Relaxed structures from a DFT study of CH2CHC adsorbed on Ni/Si-terminated NiSi(010) (axes b < a < c)

They can include metastable forms and reference structures, such as a clean host or a free molecule. Learned potentials proposed many of the starting structures, and made any amorphous part.

A slab (C3H3Ni40Si40), relaxed in rev-vdW-DF2 with the first 32 atoms held:
86
Lattice="11.2008 0 0 -5.6004 10.3126 0 0 0 22.5" pbc="T T F"
Ni 1.742 0.04 6
Ni 7.342 0.04 6
Si -0.473 0.931 6
Si 5.128 0.931 6
Ni 1.058 2.618 6
Ni 6.659 2.618 6
Si 3.273 3.509 6
Si 8.873 3.509 6
Ni 1.742 5.196 6
Ni 7.343 5.196 6
Si -0.473 6.087 6
Si 5.128 6.087 6
Ni 1.058 7.774 6
Ni 6.659 7.774 6
Si -2.328 8.666 6
Si 3.273 8.666 6
Si 2.328 1.647 7.682
Si 7.928 1.647 7.682
Ni -1.058 2.538 7.682
Ni 4.542 2.538 7.682
Si 0.473 4.225 7.682
Si 6.073 4.225 7.682
Ni -1.742 5.117 7.682
Ni 3.858 5.117 7.682
Si -3.273 6.803 7.682
Si 2.328 6.803 7.682
Ni -1.058 7.695 7.682
Ni 4.542 7.695 7.682
Si 0.473 9.382 7.682
Si 6.073 9.382 7.682
Ni -1.742 10.273 7.682
Ni 3.858 10.273 7.682
Si -0.429 0.955 9.307
Ni 1.084 2.634 9.346
Si 8.871 3.556 9.345
Si -0.445 6.047 9.342
Ni 1.053 7.78 9.341
Si -2.359 8.691 9.319
Si 3.234 8.657 9.33
Ni 1.758 0.06 9.367
Ni 7.334 0.066 9.35
Si 5.096 0.961 9.38
Ni 6.634 2.639 9.363
Si 3.305 3.494 9.4
Ni 1.761 5.196 9.371
Ni 7.329 5.204 9.373
Si 5.117 6.068 9.368
Ni 6.654 7.77 9.377
Ni -1.051 7.685 10.855
Ni 3.884 10.291 10.905
Si 7.985 1.692 10.967
Ni -1.056 2.563 10.968
Si 0.492 4.214 11.03
Si -3.221 6.776 11.035
Ni 4.503 7.674 10.989
Si 0.45 9.41 10.991
Si 6.012 9.388 10.993
Si 2.309 1.631 11.087
Si 6.021 4.189 11.056
Ni -1.669 5.134 11.108
Ni 3.826 5.113 11.083
Si 2.292 6.825 11.073
Ni -1.721 10.265 11.088
Ni 4.479 2.503 11.192
Ni 7.46 0.105 12.427
Ni 6.7 2.604 12.548
Ni 7.349 5.184 12.541
Ni 6.62 7.791 12.478
Ni 1.663 0.035 12.555
Ni 0.984 2.643 12.601
Ni 1.64 5.286 12.615
Ni 1.021 7.927 12.631
Si -2.445 8.596 12.591
Si 3.241 8.678 12.622
Si -0.478 0.885 12.65
Si 8.827 3.444 12.676
Si 3.091 3.531 12.73
Si 5.221 6.047 12.663
Si 5.291 0.789 12.796
Si -0.483 6.14 12.831
C -1.004 7.816 13.568
C -0.225 8.695 14.332
C -0.609 10.153 14.489
H -1.665 10.252 14.801
H 0.553 8.315 15.008
H 5.625 0.33 15.243

A slab (C3H3Ni40Si40), relaxed in rev-vdW-DF2 with the first 32 atoms held:
86
Lattice="11.2008 0 0 -5.6004 10.3126 0 0 0 22.5" pbc="T T F"
Ni 1.742 0.04 6
Ni 7.342 0.04 6
Si -0.473 0.931 6
Si 5.128 0.931 6
Ni 1.058 2.618 6
Ni 6.659 2.618 6
Si 3.273 3.509 6
Si 8.873 3.509 6
Ni 1.742 5.196 6
Ni 7.343 5.196 6
Si -0.473 6.087 6
Si 5.128 6.087 6
Ni 1.058 7.774 6
Ni 6.659 7.774 6
Si -2.328 8.666 6
Si 3.273 8.666 6
Si 2.328 1.647 7.682
Si 7.928 1.647 7.682
Ni -1.058 2.538 7.682
Ni 4.542 2.538 7.682
Si 0.473 4.225 7.682
Si 6.073 4.225 7.682
Ni -1.742 5.117 7.682
Ni 3.858 5.117 7.682
Si -3.273 6.803 7.682
Si 2.328 6.803 7.682
Ni -1.058 7.695 7.682
Ni 4.542 7.695 7.682
Si 0.473 9.382 7.682
Si 6.073 9.382 7.682
Ni -1.742 10.273 7.682
Ni 3.858 10.273 7.682
Si 8.832 3.497 9.319
Si -0.418 6.098 9.296
Ni 1.081 7.791 9.337
Si -2.356 8.719 9.321
Ni 7.351 0.042 9.359
Ni 1.724 0.059 9.385
Si -0.471 0.92 9.36
Si 5.114 0.949 9.379
Ni 1.085 2.617 9.402
Ni 6.636 2.633 9.353
Si 3.288 3.505 9.367
Ni 1.768 5.199 9.357
Ni 7.322 5.215 9.351
Si 5.102 6.107 9.369
Ni 6.625 7.792 9.353
Si 3.299 8.65 9.388
Ni -1.737 5.138 10.883
Ni -1.069 7.726 10.902
Si 7.939 1.651 11.023
Ni -1.071 2.517 10.969
Si 6.076 4.25 11.046
Si 0.392 4.256 10.984
Si -3.238 6.844 10.964
Si 0.464 9.39 10.991
Si 2.374 1.641 11.105
Ni 4.529 2.566 11.072
Ni 3.866 5.116 11.063
Si 2.301 6.781 11.068
Si 6.025 9.319 11.055
Ni 3.84 10.248 11.058
Ni -1.694 10.284 11.104
Ni 4.483 7.638 11.177
Ni 0.966 2.668 12.491
Ni 7.487 5.269 12.489
Ni -3.851 10.306 12.539
Ni 7.279 0.089 12.56
Si -0.368 0.872 12.635
Ni 6.698 2.686 12.596
Si 8.831 3.486 12.585
Si 3.022 3.611 12.643
Ni 1.516 5.296 12.576
Ni 6.695 7.743 12.571
Ni 0.959 7.819 12.556
Si -0.632 6.144 12.668
Si -2.355 8.549 12.684
Si 3.096 8.652 12.705
Si 5.282 5.922 12.791
Si 5.15 0.861 12.867
C 5.019 2.554 13.485
C 4.224 3.545 14.189
C 4.737 4.984 14.402
H 3.949 5.567 14.91
H 3.682 3.152 15.064
H 5.627 4.969 15.058

A slab (C3H3Ni40Si40), relaxed in rev-vdW-DF2 with the first 32 atoms held:
86
Lattice="11.2008 0 0 -5.6004 10.3126 0 0 0 22.5" pbc="T T F"
Ni 1.742 0.04 6
Ni 7.342 0.04 6
Si -0.473 0.931 6
Si 5.128 0.931 6
Ni 1.058 2.618 6
Ni 6.659 2.618 6
Si 3.273 3.509 6
Si 8.873 3.509 6
Ni 1.742 5.196 6
Ni 7.343 5.196 6
Si -0.473 6.087 6
Si 5.128 6.087 6
Ni 1.058 7.774 6
Ni 6.659 7.774 6
Si -2.328 8.666 6
Si 3.273 8.666 6
Si 2.328 1.647 7.682
Si 7.928 1.647 7.682
Ni -1.058 2.538 7.682
Ni 4.542 2.538 7.682
Si 0.473 4.225 7.682
Si 6.073 4.225 7.682
Ni -1.742 5.117 7.682
Ni 3.858 5.117 7.682
Si -3.273 6.803 7.682
Si 2.328 6.803 7.682
Ni -1.058 7.695 7.682
Ni 4.542 7.695 7.682
Si 0.473 9.382 7.682
Si 6.073 9.382 7.682
Ni -1.742 10.273 7.682
Ni 3.858 10.273 7.682
Si -0.443 0.935 9.324
Ni 1.06 2.637 9.334
Si 3.245 3.504 9.346
Si 5.156 6.097 9.319
Ni 1.031 7.785 9.344
Ni 6.672 7.777 9.344
Si 3.24 8.671 9.33
Ni 1.749 0.057 9.377
Ni 7.333 0.056 9.36
Si 5.124 0.939 9.366
Ni 6.667 2.632 9.386
Si 8.883 3.533 9.353
Ni 1.734 5.209 9.36
Ni 7.358 5.202 9.376
Si -0.489 6.08 9.384
Si -2.329 8.677 9.357
Si 7.989 1.658 11.028
Ni -1.024 2.538 10.951
Ni 4.503 2.542 11.028
Si 6.027 4.242 11.023
Ni 3.858 5.15 10.953
Si 2.332 6.836 11.009
Ni 4.515 7.689 10.982
Si 0.45 9.372 11.034
Si 6.043 9.351 10.99
Ni 3.878 10.279 10.982
Si 2.283 1.683 11.089
Si 0.518 4.196 11.07
Ni -1.693 5.093 11.131
Si -3.265 6.771 11.068
Ni -1.091 7.705 11.051
Ni -1.765 10.295 11.065
Ni 7.371 0.066 12.535
Ni 6.649 2.649 12.502
Ni 1.611 0.085 12.557
Si 5.244 0.903 12.647
Si 3.228 3.557 12.637
Ni 7.316 5.188 12.585
Ni 1.789 5.281 12.561
Ni 1.109 7.844 12.585
Ni 6.609 7.799 12.566
Si -2.485 8.675 12.65
Si 10.637 0.815 12.745
Si 8.795 3.408 12.723
Si 5.173 6.04 12.669
Si -0.342 6.127 12.659
Si 3.26 8.652 12.683
Ni 1.09 2.661 12.812
C -1.024 2.437 13.593
C -0.073 3.032 14.483
H -0.2 4.087 14.761
C 1.085 2.363 14.927
H 1.098 1.277 15.046
H 1.816 2.912 15.523
